Relaxed structures from a DFT study of interstitial O in amorphous In-Ga oxide (In:Ga = 1:1)

They can include metastable forms and reference structures, such as a clean host or a free molecule. Learned potentials proposed many of the starting structures, and made any amorphous part.

A periodic cell (Ga36In36O109), relaxed in r2SCAN:
181
Lattice="13.2648 0 0 0 13.2648 0 0 0 13.2648" pbc="T T T"
Ga 10.221 4.787 -0.001
In 3.556 6.721 0.005
In 3.838 0.242 0.16
Ga 6.939 3.215 0.316
In 3.298 3.373 0.289
O 8.086 4.69 0.368
O 1.172 3.71 0.465
O 8.043 1.798 0.717
Ga 7.061 6.162 0.811
In 12.637 2.524 0.868
O 11.889 8.285 0.916
In 7.545 9.714 0.923
O 9.611 9.906 0.941
O 7.678 11.94 0.864
O 8.123 7.673 0.964
O 5.313 3.238 1.112
O 10.514 2.983 1.179
Ga 10.465 11.53 1.305
O 3.293 5.183 1.417
In 4.161 10.014 1.422
O 2.853 1.52 1.47
In 0.612 8.458 1.528
O 4.514 12.049 1.469
O 4.016 7.984 1.607
In 0.81 12.135 1.598
O 10.392 5.586 1.745
O 1.89 10.171 1.669
O 13.121 0.75 1.939
In 10.111 7.735 1.962
O 9.992 13.161 2.021
Ga 6.273 12.168 2.069
O 12.096 11.417 2.329
In 1.356 4.789 2.423
O 6.376 5.837 2.516
O 0.667 6.703 2.557
O 6.551 10.409 2.636
In 8.435 1.214 2.7
O 12.728 3.698 2.697
O 6.475 0.553 2.79
Ga 10.596 4.01 2.812
In 4.838 4.245 2.884
Ga 2.483 1.709 3.238
In 11.578 0.25 3.314
O 2.802 3.506 3.385
O 10.509 9.435 3.355
O 9.123 2.971 3.6
In 4.228 7.562 3.611
O 4.151 9.834 3.642
O 1.585 12.162 3.569
O 0.216 9.211 3.702
O 8.989 7.38 3.827
Ga 7.247 6.664 3.911
Ga 12.046 10.334 3.934
In 2.129 10.139 3.962
O 5.888 2.998 4.318
O 4.27 5.598 4.358
O 3.546 0.866 4.458
O 6.107 7.961 4.479
O 1.04 1.63 4.618
O 11.47 1.786 4.646
O 10.982 4.429 4.606
In 0.379 7.143 4.596
O 9.03 0.496 4.678
In 5.562 0.922 4.652
O 2.425 7.888 4.663
In 6.031 10.117 4.671
In 12.879 3.39 4.827
O 1.112 5.122 4.768
Ga 9.636 9.049 4.896
O 12.362 12.118 4.863
Ga 0.722 13.045 4.923
O 6.199 12.223 5.029
O 7.753 5.408 5.168
Ga 9.704 2.207 5.273
In 9.885 6.013 5.305
O 11.732 7.092 5.312
Ga 2.867 5.122 5.439
O 8.208 10.152 5.399
Ga 6.856 3.876 5.592
O 11.372 9.843 5.743
In 8.173 12.274 5.83
O 2.288 10.069 6.046
In 2.671 1.565 6.276
O 7.959 2.593 6.341
O 9.508 7.974 6.461
O 1.676 12.992 6.492
O 2.689 3.66 6.573
Ga 2.568 8.238 6.556
O 3.385 6.468 6.748
O 5.873 9.484 6.773
O 4.701 1.474 6.878
O 0.814 7.69 6.94
O 12.908 3.905 6.955
O 5.71 4.334 7.045
In 11.682 11.438 6.991
O 10.4 2.434 7.113
In 11.602 8.087 7.13
O 9.936 5.271 7.248
Ga 2.176 11.399 7.248
O 12.21 0.144 7.314
In 7.782 8.848 7.277
O 9.784 12.376 7.267
In 5.227 6.308 7.614
O 7.113 12.526 7.614
Ga 11.203 4.013 7.708
Ga 1.267 3.729 7.821
O 3.921 11.667 7.782
O 7.183 6.878 7.86
Ga 4.996 2.956 8.019
Ga 10.627 0.819 8.07
O 3.486 8.768 8.149
Ga 4.797 10.08 8.073
O 0.542 11.204 8.119
O 1.518 1.943 8.243
Ga 8.092 2.411 8.2
In 5.329 13.188 8.26
Ga 8.596 5.785 8.446
Ga 0.801 6.771 8.554
O 12.249 6.785 8.623
O 11.438 9.731 8.565
O 8.343 10.171 8.707
In 0.233 0.163 8.876
O 8.973 0.984 8.931
O 6.383 2.061 8.904
O 1.736 5.204 8.872
Ga 8.475 12.307 8.904
O 8.326 4.04 9.122
O 3.832 3.414 9.395
O 11.364 4.189 9.517
O 9.554 6.996 9.461
O 11.666 1.046 9.72
O 4.79 6.059 9.668
Ga 9.88 9.95 9.654
O 4.239 0.654 9.786
In 0.004 9.993 9.763
O 1.365 7.986 9.853
O 5.018 10.118 9.921
Ga 3.273 5.066 10.038
O 9.978 11.769 9.95
O 1.708 0.047 10.247
O 7.014 12.449 10.185
In 2.511 1.918 10.257
In 3.22 8.979 10.264
In 11.338 6.117 10.379
O 12.848 11.876 10.715
In 5.598 1.616 10.945
In 11.827 2.771 10.938
O 0.744 2.995 10.892
O 7.527 5.862 10.901
O 1.837 10.369 10.884
Ga 8.093 4.119 10.998
Ga 8.714 7.367 11.123
O 7.004 8.27 11.07
O 0.037 5.969 11.188
Ga 5.812 6.778 11.174
O 9.624 9.055 11.236
O 12.482 8.749 11.267
Ga 6.187 9.909 11.309
O 7.239 11.514 11.304
In 11.041 12.861 11.371
Ga 1.313 12.026 11.458
Ga 0.631 7.629 11.586
O 4.197 7.803 11.576
O 6.713 3.141 11.717
O 9.615 3.417 11.845
O 2.707 4.996 11.794
Ga 0.729 4.47 12.04
O 9.13 0.366 12.076
O 3.654 1.96 12.074
O 10.093 6.324 12.083
O 11.542 1.371 12.55
O 5.837 0.387 12.604
O 12.077 4.141 12.617
Ga 7.533 12.934 12.617
In 11.087 9.427 12.652
O 5.627 6.106 12.917
O 11.341 11.494 12.947
Ga 9.697 1.876 13.045
O 1.621 7.71 13.073
O 5.748 9.882 13.105
O 1.913 12.511 13.103

A periodic cell (Ga36In36O109), relaxed in HSE06:
181
Lattice="13.2648 0 0 0 13.2648 0 0 0 13.2648" pbc="T T T"
In 3.832 0.252 0.171
Ga 6.933 3.188 0.332
In 3.305 3.36 0.308
O 8.028 4.685 0.339
O 1.202 3.717 0.401
O 8.079 1.824 0.781
Ga 7.03 6.151 0.809
O 7.668 11.921 0.845
In 12.697 2.541 0.92
O 11.856 8.251 0.91
In 7.527 9.697 0.94
O 8.089 7.661 0.992
O 9.593 9.85 0.953
O 5.311 3.228 1.129
Ga 10.468 11.464 1.343
O 10.6 2.736 1.393
O 3.315 5.18 1.39
In 4.129 10.002 1.41
O 4.511 12.025 1.428
O 2.856 1.527 1.482
In 0.584 8.441 1.525
O 4.023 7.979 1.602
In 0.832 12.095 1.601
O 10.308 5.52 1.664
O 1.882 10.133 1.662
O 13.13 0.693 1.9
In 10.075 7.738 1.949
Ga 6.261 12.146 2.035
O 9.956 13.026 2.163
O 12.139 11.352 2.281
In 1.451 4.818 2.439
O 6.398 5.811 2.53
O 0.704 6.711 2.565
O 6.572 10.419 2.65
In 8.427 1.148 2.731
O 13.06 3.601 2.711
O 6.466 0.508 2.794
Ga 10.288 3.967 2.77
In 4.878 4.229 2.907
Ga 2.473 1.748 3.248
In 11.612 0.285 3.272
O 2.881 3.519 3.405
O 10.521 9.438 3.361
In 4.243 7.567 3.601
O 4.158 9.833 3.623
O 1.603 12.112 3.562
O 8.944 2.965 3.67
O 0.223 9.202 3.714
O 9.014 7.364 3.817
Ga 7.261 6.66 3.914
Ga 12.064 10.342 3.92
In 2.139 10.106 3.969
O 4.285 5.614 4.341
O 5.887 2.97 4.355
O 10.99 4.506 4.393
O 6.124 7.971 4.448
O 3.532 0.875 4.456
In 5.539 0.894 4.63
O 1.031 1.611 4.607
O 11.381 1.832 4.573
In 0.405 7.14 4.597
O 8.919 0.501 4.737
O 2.453 7.903 4.667
In 6.026 10.118 4.667
In 12.834 3.407 4.757
O 1.151 5.156 4.791
O 12.364 12.15 4.815
Ga 9.642 9.064 4.892
Ga 0.754 13.024 4.896
O 6.167 12.212 5.074
O 7.774 5.405 5.165
Ga 9.636 2.158 5.308
In 9.93 6.015 5.291
O 11.769 7.082 5.343
Ga 2.897 5.133 5.44
O 8.211 10.151 5.403
Ga 6.878 3.869 5.592
O 11.39 9.868 5.739
In 8.132 12.252 5.874
O 2.305 10.077 6.049
In 2.654 1.569 6.266
O 7.974 2.63 6.406
O 9.529 7.983 6.446
O 1.683 12.989 6.477
O 2.7 3.659 6.564
Ga 2.591 8.246 6.558
O 3.429 6.482 6.742
O 5.893 9.49 6.779
O 4.668 1.472 6.895
O 12.893 3.895 6.896
O 0.84 7.713 6.939
O 5.718 4.326 7.046
In 11.662 11.456 6.979
O 10.428 2.399 7.097
In 11.621 8.124 7.115
O 9.944 5.222 7.213
Ga 2.18 11.403 7.249
O 12.196 0.126 7.339
In 7.795 8.836 7.271
O 9.769 12.384 7.278
In 5.248 6.286 7.623
Ga 11.211 3.97 7.701
O 7.093 12.55 7.65
Ga 1.256 3.74 7.773
O 7.199 6.86 7.832
O 3.924 11.662 7.793
Ga 4.974 2.957 8.011
Ga 10.616 0.813 8.094
Ga 4.806 10.08 8.074
O 0.56 11.234 8.144
O 1.5 1.96 8.229
O 3.488 8.784 8.155
Ga 8.06 2.424 8.256
In 5.294 13.199 8.257
Ga 8.603 5.75 8.407
Ga 0.812 6.8 8.543
O 12.261 6.828 8.607
O 11.456 9.763 8.558
O 8.366 10.17 8.678
O 1.717 5.215 8.835
In 0.227 0.182 8.879
O 8.964 0.997 8.946
O 6.353 2.08 8.923
Ga 8.461 12.33 8.925
O 8.34 4.046 9.173
O 3.81 3.433 9.381
O 9.545 6.965 9.418
O 11.379 4.169 9.509
Ga 9.894 9.987 9.635
O 11.665 1.056 9.729
O 4.787 6.074 9.663
O 4.229 0.669 9.792
In 0.004 10.04 9.782
O 1.372 7.98 9.87
O 5.018 10.122 9.922
Ga 3.259 5.09 10.005
O 9.965 11.796 9.966
O 7.012 12.438 10.21
O 1.669 0.102 10.274
In 2.507 1.945 10.25
In 11.334 6.114 10.306
In 3.214 8.998 10.258
O 12.845 11.895 10.76
O 0.739 3.029 10.866
O 7.516 5.884 10.926
O 1.851 10.407 10.851
In 5.583 1.615 10.957
In 11.859 2.772 10.956
Ga 8.083 4.149 11.062
Ga 8.702 7.385 11.057
O 6.997 8.287 11.05
O 13.248 5.974 11.212
Ga 5.797 6.803 11.178
O 9.648 9.044 11.187
O 12.515 8.807 11.292
Ga 6.175 9.919 11.318
O 7.225 11.528 11.308
In 11.03 12.877 11.398
Ga 1.323 12.049 11.461
Ga 0.617 7.628 11.581
O 4.181 7.825 11.568
O 6.734 3.103 11.73
O 2.692 5.046 11.751
O 9.624 3.461 11.922
Ga 0.763 4.493 12.019
O 10.115 6.371 12.011
O 9.138 0.404 12.122
O 3.648 1.968 12.077
O 5.845 0.404 12.618
O 11.555 1.396 12.551
In 11.066 9.409 12.644
Ga 7.542 12.939 12.618
O 12.054 4.133 12.672
O 5.601 6.138 12.913
O 11.244 11.47 12.939
Ga 9.734 1.9 13.107
O 1.597 7.7 13.075
O 5.748 9.87 13.112
O 1.934 12.49 13.112
Ga 10.295 4.881 13.157
In 3.54 6.735 13.259

A periodic cell (Ga36In36O109, charge -1, net moment 1 μB), relaxed in r2SCAN:
181
Lattice="13.2648 0 0 0 13.2648 0 0 0 13.2648" pbc="T T T"
In 3.849 0.275 0.083
O 8.018 4.735 0.167
Ga 6.923 3.216 0.283
In 3.314 3.424 0.268
O 1.208 3.75 0.401
O 7.724 11.938 0.612
Ga 7.009 6.174 0.728
O 8.075 1.906 0.801
O 11.86 8.201 0.841
In 7.541 9.701 0.755
In 12.692 2.543 0.91
O 8.081 7.666 0.893
O 9.614 9.839 0.892
O 5.312 3.251 1.09
In 4.196 10.044 1.306
O 2.904 1.588 1.427
O 10.593 2.691 1.449
O 3.335 5.239 1.39
In 0.582 8.525 1.419
Ga 10.33 11.497 1.356
O 4.585 12.068 1.352
O 4.256 8.001 1.487
In 0.755 12.042 1.462
O 10.272 5.511 1.65
O 2.027 10.081 1.654
O 13.137 0.704 1.881
In 10.067 7.763 1.883
Ga 6.358 12.177 1.854
O 9.851 13.078 2.166
O 11.982 11.456 2.326
In 1.439 4.845 2.415
O 6.434 5.772 2.457
O 0.743 6.769 2.477
O 6.68 10.471 2.537
O 13.028 3.633 2.697
O 6.473 0.477 2.75
In 8.392 1.233 2.763
Ga 10.298 3.972 2.78
In 4.874 4.242 2.883
In 11.579 0.294 3.229
Ga 2.477 1.759 3.181
O 10.497 9.428 3.308
O 2.873 3.54 3.412
O 1.564 12.121 3.434
In 4.271 7.591 3.513
O 0.209 9.252 3.617
O 4.227 9.863 3.552
O 8.925 3.023 3.726
Ga 7.276 6.648 3.843
O 9.019 7.35 3.762
In 2.178 10.133 3.864
Ga 12.03 10.361 3.881
O 5.898 2.964 4.307
O 4.306 5.64 4.328
O 3.521 0.864 4.394
O 11.001 4.515 4.401
O 6.162 7.985 4.353
O 1.019 1.633 4.546
In 0.404 7.187 4.507
In 5.54 0.879 4.583
O 11.335 1.809 4.608
O 2.473 7.931 4.574
In 6.092 10.144 4.564
O 8.775 0.54 4.8
In 12.819 3.401 4.752
O 1.135 5.183 4.756
Ga 9.629 9.063 4.846
O 12.366 12.164 4.826
Ga 0.754 13.029 4.787
O 7.75 5.421 5.143
O 6.13 12.23 5.208
In 9.906 6.014 5.29
O 11.764 7.085 5.265
Ga 9.589 2.146 5.361
Ga 2.886 5.13 5.397
O 8.21 10.167 5.385
Ga 6.862 3.88 5.567
O 11.373 9.867 5.678
O 2.293 10.098 5.95
In 8.076 12.26 6.016
In 2.61 1.574 6.205
O 7.913 2.642 6.436
O 9.526 7.972 6.397
O 1.659 12.991 6.38
Ga 2.603 8.279 6.471
O 2.676 3.663 6.554
O 3.375 6.492 6.706
O 5.889 9.439 6.681
O 4.636 1.51 6.83
O 12.854 3.85 6.906
O 0.844 7.75 6.857
In 11.682 11.49 6.894
O 5.663 4.373 6.981
In 11.644 8.12 7.045
O 10.316 2.364 7.199
O 9.906 5.209 7.221
In 7.796 8.822 7.241
Ga 2.146 11.414 7.16
O 9.765 12.361 7.228
O 12.151 0.151 7.405
In 5.226 6.357 7.561
Ga 11.168 3.949 7.731
O 3.884 11.691 7.695
Ga 1.224 3.701 7.786
O 7.199 6.86 7.827
Ga 4.92 3.012 7.941
O 6.949 12.28 7.897
Ga 4.834 10.138 7.952
Ga 10.494 0.712 8.142
O 3.512 8.821 8.059
O 0.539 11.216 8.054
O 1.492 1.918 8.232
In 5.197 13.256 8.196
Ga 8.046 2.418 8.291
Ga 0.861 6.788 8.444
Ga 8.596 5.763 8.467
O 12.304 6.788 8.509
O 11.459 9.739 8.479
O 8.369 10.09 8.722
O 1.731 5.192 8.808
O 6.283 2.081 8.862
In 0.138 0.094 8.983
O 8.791 0.867 8.967
O 8.339 4.035 9.211
Ga 8.282 12.151 9.187
O 3.826 3.399 9.404
O 9.576 7.06 9.375
O 11.361 4.245 9.521
O 4.792 6.081 9.609
Ga 9.96 9.952 9.605
In 0.015 9.973 9.675
O 4.159 0.608 9.808
O 11.547 1.094 9.756
O 1.435 7.961 9.776
O 5.065 10.164 9.794
O 9.977 11.786 9.899
Ga 3.275 5.084 9.986
In 2.418 1.883 10.248
In 3.259 9.065 10.181
In 11.387 6.244 10.282
O 1.482 0.093 10.481
O 12.711 11.825 10.615
O 7.543 5.968 10.805
O 1.814 10.404 10.761
O 7.298 11.727 10.836
In 5.46 1.787 10.883
O 0.692 3.047 10.85
In 11.788 2.827 10.965
Ga 8.741 7.472 11.041
O 7.042 8.38 10.999
Ga 8.096 4.237 11.121
Ga 5.817 6.891 11.097
O 12.445 8.633 11.102
Ga 6.344 10.116 11.113
O 0.03 5.971 11.175
O 9.711 9.117 11.222
In 10.975 12.938 11.34
Ga 0.68 7.631 11.494
O 4.189 7.853 11.493
Ga 1.119 11.897 11.62
O 6.711 3.172 11.687
O 2.713 5.051 11.741
O 9.653 3.47 11.916
O 9.09 0.499 12.015
O 3.621 2.038 12.029
Ga 0.756 4.5 12.011
O 10.111 6.386 11.973
Ga 7.508 12.881 12.325
O 5.85 0.437 12.447
O 11.536 1.416 12.569
In 11.26 9.515 12.614
O 12.061 4.17 12.703
O 5.607 6.135 12.805
O 5.801 10.032 12.902
O 11.108 11.597 12.931
O 1.638 7.748 12.998
Ga 9.713 1.905 13.124
Ga 10.309 4.919 13.133
O 0.045 10.756 13.098
O 2.04 12.518 13.093
In 3.562 6.765 13.199

A periodic cell (Ga36In36O109, charge -1, net moment 1 μB), relaxed in HSE06:
181
Lattice="13.2648 0 0 0 13.2648 0 0 0 13.2648" pbc="T T T"
In 3.851 0.275 0.081
O 7.995 4.74 0.179
Ga 6.921 3.221 0.294
In 3.299 3.405 0.292
O 1.199 3.741 0.384
O 7.706 11.937 0.614
Ga 7.006 6.182 0.742
O 8.084 1.921 0.815
In 7.537 9.703 0.786
In 12.689 2.549 0.907
O 8.075 7.675 0.931
O 11.849 8.227 0.852
O 9.602 9.845 0.909
O 5.307 3.264 1.097
In 4.179 10.042 1.327
Ga 10.348 11.5 1.341
O 4.585 12.054 1.331
O 2.914 1.571 1.434
O 10.602 2.717 1.427
O 3.315 5.236 1.36
In 0.578 8.508 1.429
O 4.212 8.008 1.506
In 0.771 12.056 1.467
O 10.264 5.516 1.631
O 2.013 10.071 1.663
O 13.119 0.696 1.859
In 10.06 7.767 1.891
Ga 6.346 12.173 1.853
O 9.865 13.068 2.178
O 11.988 11.449 2.329
In 1.446 4.854 2.411
O 6.435 5.775 2.471
O 0.724 6.763 2.486
O 6.671 10.478 2.551
O 13.073 3.612 2.694
O 6.482 0.466 2.752
In 8.4 1.209 2.759
Ga 10.271 3.975 2.762
In 4.881 4.243 2.887
In 11.594 0.28 3.224
Ga 2.488 1.769 3.185
O 10.508 9.403 3.322
O 2.885 3.545 3.37
O 1.573 12.113 3.43
In 4.271 7.602 3.525
O 0.213 9.246 3.628
O 4.222 9.868 3.564
O 8.934 2.997 3.716
O 9.023 7.341 3.775
Ga 7.276 6.647 3.857
In 2.173 10.126 3.87
Ga 12.034 10.352 3.878
O 5.899 2.959 4.318
O 4.289 5.646 4.302
O 6.161 7.991 4.348
O 3.535 0.891 4.404
O 11.006 4.528 4.36
O 1.032 1.626 4.536
In 0.407 7.183 4.512
In 5.546 0.873 4.57
O 11.336 1.802 4.582
O 2.473 7.933 4.583
In 6.091 10.147 4.573
In 12.808 3.393 4.728
O 1.149 5.194 4.746
O 8.758 0.532 4.804
O 12.384 12.169 4.818
Ga 0.775 13.026 4.784
Ga 9.63 9.066 4.855
O 7.759 5.409 5.138
O 6.141 12.236 5.206
In 9.928 6.015 5.28
O 11.779 7.085 5.29
Ga 9.592 2.122 5.352
Ga 2.89 5.155 5.4
O 8.21 10.168 5.387
Ga 6.87 3.87 5.573
O 11.376 9.878 5.68
O 2.293 10.1 5.951
In 8.074 12.256 6.027
In 2.614 1.579 6.209
O 7.927 2.648 6.448
O 9.532 7.978 6.402
O 1.684 12.991 6.367
O 2.669 3.669 6.529
Ga 2.601 8.282 6.479
O 3.417 6.508 6.695
O 5.903 9.462 6.696
O 4.624 1.505 6.856
O 12.856 3.843 6.874
O 0.855 7.74 6.869
In 11.681 11.497 6.884
O 5.667 4.356 6.988
In 11.643 8.133 7.051
O 10.338 2.341 7.172
O 9.918 5.189 7.197
In 7.796 8.818 7.24
Ga 2.152 11.416 7.162
O 9.773 12.366 7.213
O 12.154 0.133 7.428
In 5.237 6.322 7.583
Ga 11.175 3.923 7.705
O 3.889 11.685 7.707
Ga 1.226 3.711 7.76
O 7.202 6.849 7.806
O 6.952 12.311 7.907
Ga 4.924 3.001 7.956
Ga 4.829 10.129 7.965
Ga 10.494 0.706 8.143
O 3.497 8.835 8.07
O 0.555 11.228 8.067
O 1.496 1.935 8.221
In 5.186 13.251 8.203
Ga 8.035 2.415 8.3
Ga 8.602 5.744 8.428
Ga 0.85 6.804 8.463
O 12.297 6.82 8.527
O 11.472 9.752 8.479
O 8.384 10.093 8.7
O 1.723 5.203 8.787
O 6.283 2.089 8.884
In 0.13 0.092 9.001
O 8.795 0.871 8.962
O 8.334 4.039 9.209
Ga 8.274 12.154 9.199
O 3.813 3.415 9.393
O 9.569 7.014 9.364
O 11.373 4.21 9.496
O 4.782 6.088 9.615
Ga 9.965 9.962 9.595
In 0.015 10.007 9.693
O 4.167 0.636 9.805
O 11.542 1.085 9.763
O 1.43 7.965 9.796
O 5.059 10.153 9.806
O 9.969 11.789 9.906
Ga 3.26 5.094 9.978
In 2.423 1.901 10.237
In 3.249 9.068 10.187
In 11.371 6.189 10.258
O 1.496 0.115 10.466
O 12.728 11.857 10.627
O 1.827 10.427 10.75
O 0.693 3.051 10.839
O 7.523 5.966 10.829
O 7.293 11.716 10.842
In 5.455 1.792 10.9
In 11.805 2.813 10.959
Ga 8.734 7.455 11.013
O 7.038 8.376 10.984
Ga 8.083 4.242 11.124
Ga 5.807 6.901 11.112
O 12.469 8.698 11.13
Ga 6.337 10.105 11.127
O 0.001 5.979 11.181
O 9.717 9.091 11.191
In 10.964 12.933 11.355
Ga 0.657 7.636 11.5
O 4.17 7.853 11.493
Ga 1.15 11.924 11.606
O 6.713 3.162 11.697
O 2.688 5.067 11.721
O 9.64 3.485 11.919
O 10.113 6.372 11.947
O 9.08 0.498 12.024
O 3.618 2.049 12.033
Ga 0.762 4.504 11.995
Ga 7.502 12.874 12.327
O 5.84 0.429 12.439
O 11.523 1.422 12.559
In 11.22 9.502 12.613
O 12.059 4.158 12.682
O 5.6 6.178 12.827
O 5.814 10.008 12.919
O 11.102 11.572 12.917
O 1.616 7.738 13.005
Ga 9.705 1.921 13.112
Ga 10.324 4.92 13.12
O 0.08 10.783 13.104
O 2.051 12.525 13.093
In 3.55 6.775 13.203

A periodic cell (Ga36In36O109, charge -2), relaxed in r2SCAN:
181
Lattice="13.2648 0 0 0 13.2648 0 0 0 13.2648" pbc="T T T"
In 3.812 0.258 0.098
O 7.984 4.728 0.113
Ga 6.895 3.207 0.271
In 3.315 3.43 0.258
O 1.214 3.748 0.402
O 7.762 11.961 0.613
Ga 6.997 6.162 0.722
In 7.537 9.68 0.731
O 8.069 1.934 0.819
O 11.849 8.205 0.79
In 12.698 2.528 0.913
O 8.069 7.643 0.87
O 9.573 9.817 0.972
O 5.297 3.244 1.096
In 0.596 8.633 1.293
Ga 10.168 11.545 1.339
O 2.9 1.606 1.431
O 3.344 5.248 1.388
In 4.258 10.046 1.355
In 0.684 11.957 1.432
O 4.604 12.083 1.361
O 10.597 2.672 1.475
O 4.383 7.989 1.491
O 10.266 5.503 1.635
O 2.149 10.032 1.718
In 10.076 7.794 1.845
Ga 6.379 12.197 1.84
O 13.125 0.683 1.864
O 11.885 11.479 2.299
O 9.769 13.093 2.252
In 1.425 4.887 2.387
O 0.768 6.836 2.392
O 6.461 5.729 2.454
O 6.655 10.472 2.506
O 6.462 0.492 2.749
O 13.03 3.646 2.687
In 8.361 1.294 2.794
Ga 10.308 3.981 2.781
In 4.867 4.242 2.888
In 11.557 0.299 3.201
Ga 2.471 1.78 3.18
O 10.533 9.376 3.326
O 2.859 3.564 3.416
O 1.534 12.106 3.394
In 4.277 7.597 3.521
O 0.21 9.296 3.583
O 4.254 9.848 3.609
O 8.923 3.072 3.747
O 9.032 7.33 3.747
Ga 7.293 6.636 3.829
Ga 12.018 10.382 3.849
In 2.191 10.134 3.867
O 5.903 2.965 4.32
O 4.306 5.643 4.332
O 6.183 7.973 4.342
O 3.521 0.881 4.388
O 11.014 4.53 4.4
In 0.385 7.227 4.412
O 1.012 1.636 4.533
In 5.541 0.875 4.588
O 11.318 1.813 4.598
O 2.463 7.923 4.569
In 6.127 10.131 4.56
In 12.82 3.408 4.745
O 1.116 5.216 4.714
Ga 0.746 13.027 4.745
O 8.68 0.613 4.843
Ga 9.646 9.047 4.846
O 12.351 12.179 4.807
O 7.743 5.436 5.161
O 6.13 12.221 5.203
In 9.909 6.015 5.302
O 11.781 7.081 5.256
Ga 9.585 2.174 5.381
Ga 2.861 5.122 5.371
O 8.232 10.17 5.373
Ga 6.855 3.897 5.583
O 11.394 9.87 5.673
O 2.289 10.084 5.958
In 8.073 12.264 6.012
In 2.598 1.557 6.207
O 1.665 12.966 6.329
O 9.544 7.97 6.399
O 7.933 2.707 6.477
O 2.641 3.65 6.527
Ga 2.595 8.262 6.463
O 3.353 6.469 6.701
O 5.928 9.444 6.678
O 4.628 1.5 6.835
O 12.86 3.849 6.908
O 0.84 7.767 6.877
In 11.688 11.496 6.876
O 5.64 4.374 6.991
In 11.688 8.127 7.03
O 10.347 2.369 7.201
O 9.899 5.216 7.241
Ga 2.141 11.413 7.152
O 9.784 12.385 7.172
In 7.822 8.813 7.26
O 12.173 0.134 7.45
In 5.207 6.367 7.566
Ga 11.174 3.965 7.743
O 3.884 11.676 7.684
Ga 1.224 3.668 7.797
O 7.19 6.86 7.845
Ga 4.916 3.002 7.947
Ga 4.849 10.129 7.934
O 6.945 12.271 7.895
O 3.566 8.775 8.038
Ga 10.5 0.71 8.136
O 0.546 11.215 8.063
O 1.504 1.884 8.239
In 5.192 13.245 8.2
Ga 8.041 2.438 8.323
Ga 0.875 6.759 8.433
Ga 8.592 5.772 8.511
O 12.315 6.769 8.492
O 11.465 9.738 8.469
O 8.386 10.092 8.736
O 1.738 5.161 8.809
O 8.788 0.868 8.939
O 6.275 2.064 8.869
In 0.105 0.011 9.071
Ga 8.275 12.156 9.187
O 8.339 4.041 9.254
O 3.821 3.361 9.412
O 9.584 7.092 9.38
O 11.371 4.262 9.532
O 4.79 6.065 9.613
Ga 9.983 9.97 9.627
In 0.024 9.929 9.655
O 4.145 0.572 9.818
O 11.534 1.087 9.774
O 1.477 7.916 9.763
O 5.086 10.159 9.775
O 9.989 11.82 9.843
Ga 3.283 5.05 9.99
In 3.282 9.041 10.163
In 2.389 1.811 10.264
In 11.407 6.287 10.285
O 1.419 0.039 10.584
O 1.838 10.394 10.688
O 12.662 11.725 10.69
O 0.69 3.028 10.85
O 7.562 6.001 10.787
O 7.303 11.747 10.834
In 5.439 1.775 10.889
In 11.785 2.832 10.967
O 7.074 8.404 11.029
Ga 5.843 6.896 11.09
Ga 8.782 7.519 11.065
O 12.46 8.587 11.076
Ga 6.354 10.132 11.106
Ga 8.089 4.274 11.182
O 0.048 5.95 11.166
O 9.784 9.147 11.253
In 10.919 12.959 11.348
Ga 0.706 7.61 11.478
O 4.237 7.871 11.493
O 6.692 3.171 11.675
O 2.728 5.023 11.744
Ga 1.07 11.738 11.725
O 9.67 3.495 11.932
O 9.029 0.6 11.959
O 3.603 2.017 12.033
Ga 0.772 4.485 12.005
O 10.116 6.376 11.96
Ga 7.511 12.907 12.325
O 5.838 0.436 12.461
O 11.516 1.431 12.574
In 11.412 9.683 12.632
O 12.085 4.166 12.713
O 5.607 6.107 12.783
O 5.812 10.072 12.893
O 10.801 11.665 12.904
O 1.693 7.725 12.96
Ga 9.7 1.935 13.129
Ga 10.36 4.935 13.124
O 2.02 12.484 13.126
In 3.597 6.784 13.21
O 0.139 10.54 13.159
